Relaxed point defects in Sr2ZnO2Cu2Te2 (I4/mmm)

Each is one defect in a periodic cell, named by the atoms that it adds and removes. Nearby atoms may have rearranged, and its site needn't be the most stable one. Unless it was free, the lattice is the bulk crystal's, which may come from another functional.

Zn in place of one Te atom (Cu18O18Sr18Te17Zn10, charge -3, atomic moments summing to 0.5 μB), loosely relaxed in r2SCAN:
81
Lattice="12.4539 0 0 0 12.4539 0 6.227 6.227 9.8461" pbc="T T T"
O 4.187 2.081 0.026
O 8.282 2.094 0.015
O 2.085 4.168 0.036
O 10.36 4.17 0.015
Zn 12.455 4.154 0.016
O 2.089 8.271 0.009
O 10.374 8.268 0.025
Zn 12.456 8.292 0.017
O 4.185 10.36 0.007
O 8.284 10.365 0.033
Zn 4.164 12.451 0.02
Zn 8.298 12.45 0.013
Zn 12.435 12.47 0.57
Sr 6.219 6.234 1.524
Sr 6.206 2.09 1.588
Sr 2.061 6.227 1.588
Sr 10.368 6.248 1.588
Sr 6.229 10.392 1.586
Sr 2.023 2.051 1.695
Sr 10.394 2.057 1.662
Sr 2.007 10.447 1.68
Sr 10.4 10.431 1.693
Zn 12.436 12.471 3.038
Te 4.16 8.293 3.25
Te 4.144 4.158 3.308
Te 8.287 4.175 3.282
Te 12.434 4.193 3.308
Te 8.306 8.31 3.306
Te 12.469 8.276 3.319
Te 4.173 12.449 3.313
Te 8.256 12.475 3.306
Cu 12.31 10.648 4.59
Cu 10.603 12.396 4.597
Cu 14.253 12.57 4.602
Cu 12.519 14.296 4.602
Cu 10.345 4.133 4.935
Cu 14.506 4.095 4.935
Cu 6.218 4.159 4.924
Cu 8.287 6.241 4.925
Cu 12.461 6.226 4.947
Cu 4.176 6.257 4.92
Cu 6.207 8.27 4.917
Cu 10.388 8.318 4.939
Cu 14.594 8.266 4.93
Cu 4.185 10.329 4.927
Cu 8.356 10.402 4.932
Cu 6.221 12.438 4.947
Cu 4.147 14.53 4.936
Cu 8.325 14.565 4.935
Te 6.23 6.216 6.55
Te 10.375 6.216 6.548
Te 14.526 10.385 6.48
Te 6.238 14.527 6.549
Te 10.413 14.493 6.502
Te 14.548 6.206 6.552
Te 6.25 10.355 6.551
Te 10.365 10.352 6.611
Te 14.569 14.538 6.607
Sr 12.478 12.431 8.146
Sr 12.48 8.298 8.217
Sr 8.334 12.447 8.219
Sr 16.611 12.425 8.217
Sr 12.459 16.57 8.217
Sr 8.284 8.249 8.329
Sr 16.636 8.271 8.291
Sr 8.3 16.608 8.314
Sr 16.657 16.62 8.324
O 8.384 6.215 9.818
O 12.464 6.224 9.812
O 16.531 6.233 9.803
O 6.219 8.373 9.804
Zn 10.369 10.363 9.762
O 12.461 10.389 9.813
Zn 14.536 10.371 9.786
O 6.229 12.443 9.813
O 10.392 12.449 9.81
O 14.522 12.447 9.814
Zn 10.375 14.53 9.797
O 12.458 14.512 9.81
Zn 14.544 14.536 9.757
O 6.237 16.529 9.815

One O vacancy (Cu50O49Sr50Te50Zn25, charge +2), relaxed in r2SCAN:
224
Lattice="-10.3783 -10.3783 -9.8461 -10.3783 10.3783 -9.8461 10.3783 -10.3783 -9.8461" pbc="T T T"
Te -10.378 -10.343 -26.29
Cu -6.206 -12.495 -24.613
Cu -8.328 -10.369 -24.636
Cu -10.388 -8.302 -24.597
Cu -6.247 -8.288 -24.599
Cu -12.433 -6.243 -24.634
Cu -8.323 -6.247 -24.634
Te -4.159 -12.454 -22.961
Te -8.296 -12.448 -23.012
Te -12.447 -8.302 -22.98
Te -8.322 -8.311 -22.983
Te -4.148 -8.321 -22.986
Te -12.466 -4.168 -23.004
Te -8.307 -4.172 -23.001
Te -4.164 -4.175 -22.973
Sr -2.109 -14.535 -21.311
Sr -6.234 -10.365 -21.305
Sr -2.061 -10.383 -21.304
Sr -10.383 -6.206 -21.297
Sr -6.235 -6.25 -21.303
Sr -2.063 -6.233 -21.309
Sr -18.641 -2.089 -21.323
Sr -14.529 -2.075 -21.299
Sr -10.384 -2.114 -21.301
Sr -6.232 -2.073 -21.302
Sr -2.115 -2.085 -21.329
O -1.851 -16.852 -19.691
Zn 0.003 -16.446 -19.667
O -4.092 -14.731 -19.692
O -0.001 -14.431 -19.681
O -6.116 -12.475 -19.698
O -2.196 -12.484 -19.692
Zn 0 -12.462 -19.678
Zn -4.153 -12.401 -19.707
O -0.001 -10.507 -19.687
O -8.293 -10.434 -19.698
O -4.137 -10.274 -19.696
Zn -12.436 -8.303 -19.689
O -10.379 -8.303 -19.692
Zn -8.321 -8.302 -19.695
O -6.314 -8.304 -19.696
Zn -4.15 -8.303 -19.7
O -1.954 -8.303 -19.694
O -4.138 -6.332 -19.698
O -12.464 -6.171 -19.687
O -8.293 -6.175 -19.691
Zn -12.451 -4.153 -19.683
Zn -8.306 -4.154 -19.692
Zn -4.155 -4.203 -19.71
O -14.641 -4.13 -19.687
O -10.377 -4.149 -19.688
O -6.121 -4.134 -19.697
O -2.195 -4.121 -19.702
O -12.485 -2.137 -19.689
O -8.274 -2.134 -19.692
O -16.665 -1.873 -19.692
O -4.094 -1.883 -19.698
O -10.381 -0.068 -19.691
Zn -12.415 -0.019 -19.693
Zn -8.341 -0.021 -19.691
Sr -2.116 -14.517 -18.061
Sr -6.227 -10.361 -18.089
Sr -2.066 -10.377 -18.08
Sr -10.376 -6.202 -18.08
Sr -6.229 -6.244 -18.087
Sr -2.063 -6.222 -18.086
Sr -18.648 -2.07 -18.074
Sr -14.525 -2.064 -18.082
Sr -10.379 -2.11 -18.077
Sr -6.229 -2.07 -18.086
Sr -2.109 -2.075 -18.075
Te 0.002 -16.634 -16.442
Te 0.003 -12.475 -16.39
Te -8.292 -12.438 -16.38
Te -4.161 -12.434 -16.414
Te -12.435 -8.296 -16.402
Te -8.311 -8.303 -16.404
Te -4.142 -8.299 -16.4
Te -0.002 -8.292 -16.385
Te -12.461 -4.156 -16.372
Te -8.292 -4.162 -16.376
Te -4.155 -4.159 -16.421
Te -16.598 -4.15 -16.425
Te 0.001 -4.116 -16.402
Te -16.565 -0.002 -16.369
Te -12.427 -0.014 -16.393
Te -8.326 -0.018 -16.396
Te -4.188 -0.011 -16.373
Cu -0.007 -14.569 -14.781
Cu -4.165 -14.475 -14.771
Cu 4.145 -14.459 -14.759
Cu -6.215 -12.508 -14.767
Cu -2.101 -12.471 -14.783
Cu 2.105 -12.479 -14.78
Cu -8.324 -10.363 -14.75
Cu -4.095 -10.355 -14.781
Cu -0.005 -10.378 -14.796
Cu 4.086 -10.343 -14.781
Cu -10.37 -8.303 -14.788
Cu -6.238 -8.305 -14.785
Cu 2.076 -8.321 -14.751
Cu -8.328 -6.242 -14.752
Cu -4.093 -6.227 -14.786
Cu -0.004 -6.198 -14.795
Cu 4.087 -6.208 -14.785
Cu -10.373 -4.202 -14.757
Cu 2.1 -4.153 -14.79
Cu -14.552 -4.109 -14.772
Cu -6.204 -4.099 -14.772
Cu -2.097 -4.144 -14.787
Cu -8.282 -2.083 -14.751
Cu -4.175 -2.127 -14.766
Cu -0.006 -2.025 -14.781
Cu -14.466 -0.017 -14.752
Cu -6.285 0.003 -14.753
Cu -2.052 0.015 -14.787
Cu -12.457 2.094 -14.788
Cu -8.302 2.084 -14.793
Cu -4.142 2.078 -14.753
Cu -14.464 4.117 -14.757
Cu -6.284 4.13 -14.758
Cu -2.077 -8.311 -14.745
Cu -12.428 -6.236 -14.748
Cu -12.478 -2.075 -14.749
Cu -10.374 -0.029 -14.744
Cu -10.373 4.151 -14.743
Te -6.192 -10.389 -13.163
Te 6.192 -10.398 -13.169
Te -6.192 -6.216 -13.166
Te 6.188 -6.225 -13.17
Te -2.087 -2.065 -13.161
Te -10.376 2.066 -13.154
Te -2.054 -10.404 -13.139
Te 2.046 -10.407 -13.14
Te -10.381 -10.349 -13.097
Te -10.378 -6.264 -13.094
Te -2.053 -6.209 -13.142
Te 2.048 -6.213 -13.145
Te -10.381 -2.109 -13.137
Te -6.223 -2.066 -13.117
Te -6.237 2.071 -13.137
Te -10.381 6.247 -13.148
Te -6.219 6.208 -13.124
Sr -8.171 -8.3 -11.555
Sr 8.166 -8.302 -11.561
Sr -4.05 -8.3 -11.474
Sr -0.001 -8.304 -11.459
Sr 4.049 -8.305 -11.475
Sr -8.269 -4.152 -11.463
Sr -4.15 -4.157 -11.453
Sr 4.146 -4.163 -11.457
Sr -0.001 -4.117 -11.462
Sr -8.315 -0.004 -11.452
Sr -4.15 0.017 -11.452
Sr -0.003 -0.025 -11.458
Sr -8.313 4.15 -11.459
Sr -4.152 4.135 -11.449
Zn -6.11 -10.314 -9.851
O 8.518 -10.139 -9.851
O -0.002 -2.077 -9.851
Zn 2.072 -2.074 -9.857
O -10.378 4.281 -9.851
Zn -10.379 6.236 -9.859
O -10.378 8.204 -9.857
Zn -10.381 10.219 -9.871
O -4.06 -10.345 -9.846
O 4.065 -10.348 -9.846
Zn 6.114 -10.319 -9.85
O -8.528 -10.132 -9.847
O -6.192 -8.302 -9.846
O -2.003 -8.299 -9.845
O 2.003 -8.306 -9.847
O 6.192 -8.303 -9.848
O -8.519 -6.465 -9.841
Zn -6.115 -6.286 -9.843
O -4.066 -6.258 -9.846
O 4.059 -6.26 -9.846
Zn 6.11 -6.291 -9.841
Zn -2.038 -6.206 -9.847
O 0.002 -6.159 -9.847
Zn 2.036 -6.207 -9.845
O -6.285 -4.343 -9.841
O -2.105 -4.093 -9.846
O 2.106 -4.089 -9.849
O -8.184 -2.106 -9.836
O -4.258 -2.092 -9.841
Zn -2.073 -2.072 -9.847
Zn -6.224 -2.024 -9.828
O -2.086 -0.052 -9.847
O -6.241 0.105 -9.84
Zn -10.379 2.076 -9.846
O -8.425 2.076 -9.845
Zn -6.229 2.077 -9.837
O -4.065 2.078 -9.842
O -6.242 4.047 -9.842
Zn -6.227 6.174 -9.831
O -8.184 6.258 -9.846
Sr -4.05 -8.3 -8.217
Sr 0.001 -8.301 -8.233
Sr 4.051 -8.305 -8.218
Sr -4.147 -4.153 -8.237
Sr 4.15 -4.151 -8.24
Sr -8.263 -4.142 -8.209
Sr 0.005 -4.112 -8.238
Sr -8.316 0.007 -8.229
Sr -4.144 0.024 -8.235
Sr 0.004 -0.021 -8.242
Sr -4.145 4.139 -8.234
Sr -8.318 4.156 -8.235
Sr -8.165 -8.302 -8.132
Sr 8.17 -8.304 -8.137
Te -2.045 -6.197 -6.552
Te 2.052 -6.2 -6.554
Te -6.216 -2.051 -6.565
Te -6.232 2.094 -6.552
Te -6.192 -6.206 -6.524
Te 6.192 -6.216 -6.529
Te -2.073 -2.055 -6.536
Cu -2.105 -4.126 -4.912
Cu 2.1 -4.135 -4.909
Cu -4.147 -2.145 -4.933
Cu 0.005 -2.036 -4.91
Cu -2.055 0.02 -4.905
Cu -4.132 2.061 -4.94

Zn in place of one Cu atom (Cu49O50Sr50Te50Zn26, charge +1), relaxed in r2SCAN:
225
Lattice="-10.3783 -10.3783 -9.8461 -10.3783 10.3783 -9.8461 10.3783 -10.3783 -9.8461" pbc="T T T"
Cu -6.202 -8.288 -24.661
Cu -6.232 -12.439 -24.625
Cu -8.236 -10.47 -24.622
Zn -10.376 -8.294 -24.615
Cu -12.557 -6.177 -24.605
Cu -8.232 -6.176 -24.609
Te -4.159 -12.446 -22.997
Te -8.282 -8.316 -23.013
Te -4.172 -8.303 -22.992
Te -16.596 -4.158 -22.995
Te -12.455 -4.15 -22.972
Te -8.298 -4.152 -22.97
Te -4.158 -4.16 -22.993
Sr -2.079 -14.522 -21.321
Sr -6.219 -10.39 -21.275
Sr -2.077 -10.372 -21.306
Sr -14.534 -6.215 -21.276
Sr -10.377 -6.212 -21.253
Sr -6.221 -6.217 -21.275
Sr -2.077 -6.228 -21.303
Sr -14.528 -2.073 -21.3
Sr -10.379 -2.071 -21.289
Sr -6.228 -2.074 -21.3
Sr -2.079 -2.082 -21.317
O -2.072 -16.605 -19.709
O -4.148 -14.528 -19.708
O -6.225 -12.452 -19.688
Zn -4.149 -12.452 -19.699
O -2.075 -12.453 -19.707
O -8.304 -10.377 -19.683
O -4.153 -10.377 -19.694
O -10.378 -8.303 -19.683
O -6.232 -8.302 -19.695
Zn -4.151 -8.301 -19.689
O -2.076 -8.3 -19.701
O -12.451 -6.227 -19.683
O -8.304 -6.228 -19.683
O -4.153 -6.225 -19.692
O -14.53 -4.151 -19.687
O -10.378 -4.153 -19.681
O -6.226 -4.152 -19.687
Zn -4.15 -4.15 -19.694
Zn -16.605 -4.149 -19.695
Zn -12.455 -4.146 -19.666
Zn -8.3 -4.147 -19.666
O -2.075 -4.148 -19.701
O -16.607 -2.074 -19.704
O -12.454 -2.074 -19.69
O -8.302 -2.075 -19.691
O -4.149 -2.075 -19.705
Zn -8.302 -8.302 -19.638
Sr -2.084 -14.519 -18.12
Sr -6.219 -10.38 -18.075
Sr -2.07 -10.375 -18.097
Sr -10.376 -6.221 -18.056
Sr -6.219 -6.222 -18.074
Sr -2.069 -6.224 -18.093
Sr -18.671 -2.076 -18.115
Sr -14.529 -2.07 -18.092
Sr -10.377 -2.067 -18.083
Sr -6.228 -2.072 -18.093
Sr -2.086 -2.077 -18.115
Te -0.009 -16.572 -16.36
Te -8.296 -12.456 -16.4
Te -4.139 -12.455 -16.406
Te 0.004 -12.459 -16.414
Te -8.294 -8.299 -16.398
Te -4.142 -8.297 -16.406
Te 0.003 -8.293 -16.41
Te -16.61 -4.137 -16.403
Te -12.455 -4.141 -16.401
Te -8.296 -4.14 -16.4
Te -4.14 -4.137 -16.404
Te 0.004 -4.125 -16.407
Te -16.603 0.007 -16.423
Te -12.458 0.01 -16.406
Te -8.302 0.011 -16.407
Te -4.163 0.008 -16.425
Te -0.008 -0.015 -16.363
Cu -4.147 -14.526 -14.781
Cu 4.152 -14.519 -14.779
Cu -6.215 -12.462 -14.781
Cu -2.064 -12.46 -14.78
Cu 2.072 -12.463 -14.778
Cu -8.298 -10.377 -14.776
Cu -4.144 -10.371 -14.78
Cu -0.001 -10.369 -14.786
Cu 4.143 -10.37 -14.781
Cu -10.375 -8.307 -14.776
Cu -6.212 -8.306 -14.775
Cu -2.067 -8.31 -14.777
Cu 2.076 -8.31 -14.777
Cu -12.458 -6.215 -14.779
Cu -8.298 -6.214 -14.778
Cu -4.144 -6.218 -14.78
Cu 0 -6.213 -14.785
Cu 4.144 -6.218 -14.78
Cu -2.068 -4.161 -14.776
Cu 2.076 -4.159 -14.774
Cu -14.533 -4.148 -14.778
Cu -10.375 -4.144 -14.779
Cu -6.216 -4.149 -14.78
Cu -12.453 -2.06 -14.778
Cu -8.3 -2.06 -14.777
Cu -4.141 -2.058 -14.78
Cu -2.168 -0.083 -14.766
Cu -14.527 0.001 -14.781
Cu -10.38 0.002 -14.782
Cu -6.239 -0.001 -14.777
Cu -12.458 2.083 -14.77
Cu -8.29 2.084 -14.77
Cu -4.163 2.089 -14.81
Cu -14.535 4.147 -14.78
Cu -10.38 4.149 -14.78
Cu -6.234 4.148 -14.778
Cu 0.004 -14.46 -14.728
Cu 0.007 -2.106 -14.723
Te -6.222 -10.384 -13.15
Te 6.22 -10.385 -13.151
Te -10.379 -6.224 -13.151
Te -6.222 -6.225 -13.15
Te 6.222 -6.225 -13.15
Te -6.216 -2.071 -13.151
Te -2.09 2.067 -13.161
Te -2.071 -10.387 -13.148
Te 2.07 -10.388 -13.148
Te -2.071 -6.23 -13.147
Te 2.071 -6.23 -13.147
Te -10.377 -2.07 -13.147
Te -2.076 -2.09 -13.121
Te 2.081 -2.09 -13.118
Te -10.374 2.077 -13.147
Te -6.2 2.076 -13.145
Te -10.378 6.223 -13.144
Sr -8.298 -8.302 -11.49
Sr -4.146 -8.303 -11.466
Sr -0.001 -8.304 -11.456
Sr 4.145 -8.303 -11.468
Sr 8.296 -8.302 -11.491
Sr -4.151 -4.156 -11.454
Sr 4.152 -4.156 -11.455
Sr -8.3 -4.144 -11.475
Sr -8.299 0.006 -11.461
Sr -8.3 4.151 -11.458
Sr -8.3 8.297 -11.471
Sr 0 -4.161 -11.441
Sr -4.157 -0.012 -11.431
Sr 0.001 -0.019 -11.406
O -8.307 -10.375 -9.861
Zn -6.225 -10.377 -9.88
O -4.152 -10.376 -9.856
Zn 2.075 -10.377 -9.853
O 4.152 -10.377 -9.858
Zn 6.224 -10.378 -9.881
O 8.306 -10.375 -9.862
O -10.379 -8.302 -9.861
O -6.233 -8.301 -9.868
O -2.077 -8.302 -9.854
O 2.076 -8.302 -9.856
O 6.231 -8.302 -9.871
Zn -10.379 -6.225 -9.905
O -8.308 -6.227 -9.862
Zn -6.226 -6.225 -9.881
O -4.153 -6.227 -9.856
Zn 2.076 -6.227 -9.853
O 4.153 -6.227 -9.859
Zn 6.225 -6.225 -9.881
O -10.378 -4.153 -9.853
O -6.23 -4.151 -9.861
Zn -10.377 -2.072 -9.873
O -8.302 -2.075 -9.862
Zn -6.227 -2.075 -9.854
O -10.377 0.002 -9.856
Zn -10.377 2.078 -9.86
O -8.299 2.078 -9.857
O -4.144 2.077 -9.851
O -10.377 4.154 -9.852
Zn -10.377 6.228 -9.861
O -8.302 6.231 -9.856
Zn -2.075 -10.376 -9.85
O 0 -10.378 -9.849
Zn -2.076 -6.228 -9.85
O 0 -6.227 -9.849
O -2.076 -4.152 -9.844
O 2.076 -4.152 -9.844
O -4.152 -2.075 -9.843
Zn -2.077 -2.08 -9.821
O 0.001 -2.074 -9.833
Zn 2.079 -2.08 -9.821
O -6.223 0.002 -9.849
O -2.073 0.001 -9.838
Zn -6.225 2.078 -9.846
Zn -2.074 2.076 -9.791
O -6.223 4.153 -9.847
O -10.378 8.309 -9.848
Sr -8.295 -8.3 -8.293
Sr -4.147 -8.3 -8.26
Sr 4.144 -8.3 -8.263
Sr 8.291 -8.3 -8.295
Sr -8.295 -4.141 -8.273
Sr -8.304 0.004 -8.252
Sr 0 -8.3 -8.248
Sr -4.151 -4.151 -8.248
Sr 0.001 -4.157 -8.235
Sr 4.15 -4.15 -8.249
Sr -4.156 -0.002 -8.23
Sr 0.002 -0.005 -8.21
Sr -8.304 4.154 -8.248
Sr -4.155 4.156 -8.229
Te -6.228 -6.216 -6.58
Te -2.081 -6.227 -6.557
Te 2.076 -6.227 -6.559
Te 6.215 -6.22 -6.585
Te -6.233 -2.074 -6.561
Te -2.078 -2.079 -6.554
Te -6.229 2.083 -6.561
Te -2.078 2.078 -6.552
Cu -2.076 -4.153 -4.928
Cu 2.076 -4.152 -4.928
Cu -4.157 -2.085 -4.934
Cu 0.002 -2.088 -4.933
Cu -2.082 -0.002 -4.931
Cu -4.159 2.072 -4.928
Te -0.002 -0.006 -3.305
Zn 0 0.001 -0.057

One Cu vacancy (Cu49O50Sr50Te50Zn25, charge -1), relaxed in r2SCAN:
224
Lattice="-10.3783 -10.3783 -9.8461 -10.3783 10.3783 -9.8461 10.3783 -10.3783 -9.8461" pbc="T T T"
Te -10.379 -10.336 -26.222
Cu -6.231 -12.444 -24.618
Cu -8.297 -10.394 -24.613
Cu -6.272 -8.295 -24.596
Cu -12.461 -6.219 -24.614
Cu -8.284 -6.224 -24.619
Te -4.149 -12.459 -22.985
Te -12.412 -8.303 -23.007
Te -8.342 -8.305 -23.008
Te -4.143 -8.304 -23.002
Te -12.458 -4.136 -22.982
Te -8.301 -4.138 -22.985
Te -4.151 -4.145 -22.985
Sr -2.067 -18.681 -21.264
Sr -6.219 -14.534 -21.295
Sr -2.073 -14.536 -21.278
Sr -10.377 -10.371 -21.34
Sr -6.235 -10.36 -21.324
Sr -2.078 -10.38 -21.298
Sr -10.377 -6.235 -21.34
Sr -6.235 -6.246 -21.324
Sr -2.078 -6.225 -21.298
Sr -18.683 -2.068 -21.277
Sr -14.536 -2.072 -21.294
Sr -10.378 -2.073 -21.304
Sr -6.22 -2.073 -21.295
Sr -2.073 -2.068 -21.278
Zn -8.299 -8.302 -19.764
O 0.001 -18.68 -19.673
Zn -4.148 -16.604 -19.661
O -2.076 -16.603 -19.673
O -4.151 -14.528 -19.686
Zn -8.301 -12.451 -19.723
O -6.225 -12.454 -19.698
Zn -4.151 -12.453 -19.692
O -2.075 -12.451 -19.688
O -8.3 -10.379 -19.711
O -4.148 -10.377 -19.696
O -10.377 -8.302 -19.711
O -6.219 -8.302 -19.689
Zn -4.15 -8.302 -19.694
O -2.074 -8.302 -19.692
O -12.454 -6.224 -19.711
O -8.3 -6.225 -19.711
O -4.148 -6.226 -19.697
Zn -16.604 -4.15 -19.692
O -14.529 -4.15 -19.697
Zn -12.453 -4.153 -19.722
Zn -8.301 -4.153 -19.723
O -6.226 -4.15 -19.698
Zn -4.151 -4.15 -19.692
O -2.075 -4.153 -19.688
O -10.377 -4.147 -19.706
O -16.604 -2.075 -19.686
O -12.453 -2.074 -19.697
O -8.302 -2.074 -19.697
O -4.151 -2.075 -19.686
O -18.678 0 -19.673
Zn -16.607 0.001 -19.661
O -14.528 0.001 -19.686
O -6.227 0.001 -19.687
Zn -4.148 0.001 -19.661
O -2.077 0 -19.673
Zn 0.001 -16.602 -19.619
Zn 0.001 -0.001 -19.618
Sr -6.229 -14.521 -18.089
Sr -2.055 -14.537 -18.06
Sr -10.376 -10.369 -18.12
Sr -6.232 -10.374 -18.106
Sr -2.076 -10.379 -18.087
Sr -14.521 -6.228 -18.106
Sr -10.377 -6.233 -18.12
Sr -6.233 -6.228 -18.106
Sr -2.076 -6.222 -18.087
Sr -14.526 -2.081 -18.089
Sr -10.377 -2.083 -18.095
Sr -6.23 -2.081 -18.09
Sr -2.057 -2.065 -18.06
Sr -2.067 -18.679 -18.044
Te 0.003 -16.643 -16.374
Te -8.302 -12.444 -16.402
Te -4.154 -12.45 -16.399
Te 0.004 -12.442 -16.383
Te -12.447 -8.3 -16.406
Te -8.303 -8.3 -16.405
Te -4.153 -8.3 -16.399
Te 0.003 -8.3 -16.4
Te -16.595 -4.152 -16.4
Te -12.448 -4.155 -16.402
Te -8.304 -4.155 -16.402
Te -4.154 -4.151 -16.4
Te 0.005 -4.157 -16.385
Te -16.589 0.001 -16.399
Te -12.445 -0.001 -16.402
Te -8.308 -0.002 -16.402
Te -4.168 0 -16.401
Cu -0.003 -14.568 -14.789
Cu -4.147 -14.529 -14.767
Cu 4.145 -14.532 -14.769
Cu -6.227 -12.452 -14.769
Cu -2.078 -12.449 -14.767
Cu 2.086 -12.449 -14.767
Cu -8.309 -10.368 -14.769
Cu -4.159 -10.374 -14.767
Cu -0.001 -10.366 -14.762
Cu 4.157 -10.375 -14.768
Cu -10.375 -8.305 -14.769
Cu -6.232 -8.304 -14.772
Cu -2.074 -8.306 -14.773
Cu 2.082 -8.307 -14.773
Cu -12.448 -6.229 -14.77
Cu -8.309 -6.228 -14.769
Cu -4.158 -6.221 -14.768
Cu 0 -6.227 -14.762
Cu 4.158 -6.223 -14.768
Cu -14.523 -4.157 -14.769
Cu -10.376 -4.161 -14.766
Cu -6.227 -4.156 -14.769
Cu -2.079 -4.166 -14.77
Cu 2.087 -4.166 -14.768
Cu -12.455 -2.078 -14.771
Cu -8.302 -2.077 -14.771
Cu -4.145 -2.064 -14.771
Cu 0.004 -2.028 -14.788
Cu -14.519 -0.01 -14.772
Cu -10.376 -0.004 -14.766
Cu -6.237 -0.009 -14.769
Cu -2.088 -0.009 -14.77
Cu -12.447 2.081 -14.778
Cu -8.307 2.08 -14.775
Cu -14.515 4.157 -14.771
Cu -10.374 4.153 -14.765
Cu -6.233 4.158 -14.769
Cu -4.104 2.079 -14.75
Te -6.234 2.075 -13.154
Te -6.234 -10.375 -13.136
Te -2.081 -10.373 -13.137
Te 2.079 -10.374 -13.137
Te 6.231 -10.376 -13.137
Te -10.378 -6.23 -13.133
Te -6.233 -6.23 -13.136
Te -2.08 -6.236 -13.137
Te 2.08 -6.236 -13.136
Te 6.232 -6.231 -13.137
Te -10.378 -2.079 -13.139
Te -6.228 -2.081 -13.139
Te -2.077 -2.093 -13.14
Te 2.081 -2.096 -13.137
Te -10.378 2.075 -13.139
Te -10.379 6.23 -13.139
Te -6.231 6.233 -13.138
Sr 0 -8.303 -11.45
Sr 0.001 -4.155 -11.458
Sr -8.299 -0.002 -11.452
Sr -4.141 0.018 -11.478
Sr -4.142 4.133 -11.477
Sr -8.299 4.154 -11.451
Sr -8.31 -8.302 -11.417
Sr -4.16 -8.303 -11.443
Sr 4.161 -8.303 -11.443
Sr -8.304 -4.158 -11.432
Sr -4.157 -4.154 -11.449
O -2.074 -4.151 -9.852
O 2.076 -4.151 -9.851
O -4.15 -2.075 -9.853
Zn -2.074 -2.072 -9.877
O 0.002 -2.078 -9.861
O -6.228 0.001 -9.851
O -2.075 -0.001 -9.865
Zn -2.076 2.076 -9.919
O -6.228 4.152 -9.85
Zn -2.076 -10.378 -9.846
O 0.001 -10.377 -9.847
Zn 2.077 -10.378 -9.846
O -6.223 -8.301 -9.831
O -2.074 -8.302 -9.844
O 2.076 -8.302 -9.845
O 6.224 -8.301 -9.832
O -8.3 -6.224 -9.827
Zn -6.228 -6.225 -9.815
O -4.149 -6.226 -9.841
Zn -2.076 -6.225 -9.846
O 0.001 -6.227 -9.847
Zn 2.077 -6.225 -9.846
O 4.152 -6.226 -9.841
O -10.377 -4.143 -9.849
O -6.225 -4.15 -9.841
Zn -10.377 -2.074 -9.844
O -8.302 -2.072 -9.842
Zn -6.226 -2.075 -9.847
O -10.378 0.002 -9.847
Zn -10.377 2.077 -9.847
O -8.302 2.076 -9.847
Zn -6.226 2.076 -9.849
O -4.157 2.076 -9.843
O -10.377 4.152 -9.846
Zn -10.377 6.227 -9.844
O -8.302 6.226 -9.842
O -10.378 8.297 -9.849
Sr -4.143 0.004 -8.26
Sr -8.31 -8.3 -8.198
Sr -4.146 -8.301 -8.234
Sr 0.002 -8.301 -8.242
Sr 4.149 -8.3 -8.234
Sr -8.32 -4.158 -8.214
Sr -4.146 -4.142 -8.244
Sr 0.002 -4.14 -8.249
Sr -8.299 -0.001 -8.241
Sr -8.299 4.155 -8.241
Sr -8.32 8.313 -8.214
Te -6.203 -6.221 -6.556
Te -2.063 -6.218 -6.556
Te 2.072 -6.22 -6.555
Te 6.213 -6.221 -6.553
Te -6.218 -2.072 -6.554
Te -2.068 -2.066 -6.556
Te -6.22 2.077 -6.554
Cu -2.077 -4.139 -4.925
Cu 2.076 -4.139 -4.925
Cu -4.144 -2.074 -4.924
Cu 0.003 -2.069 -4.92
Cu -2.071 0.011 -4.923
Cu -4.14 2.074 -4.927
Te -0.001 0.002 -3.287
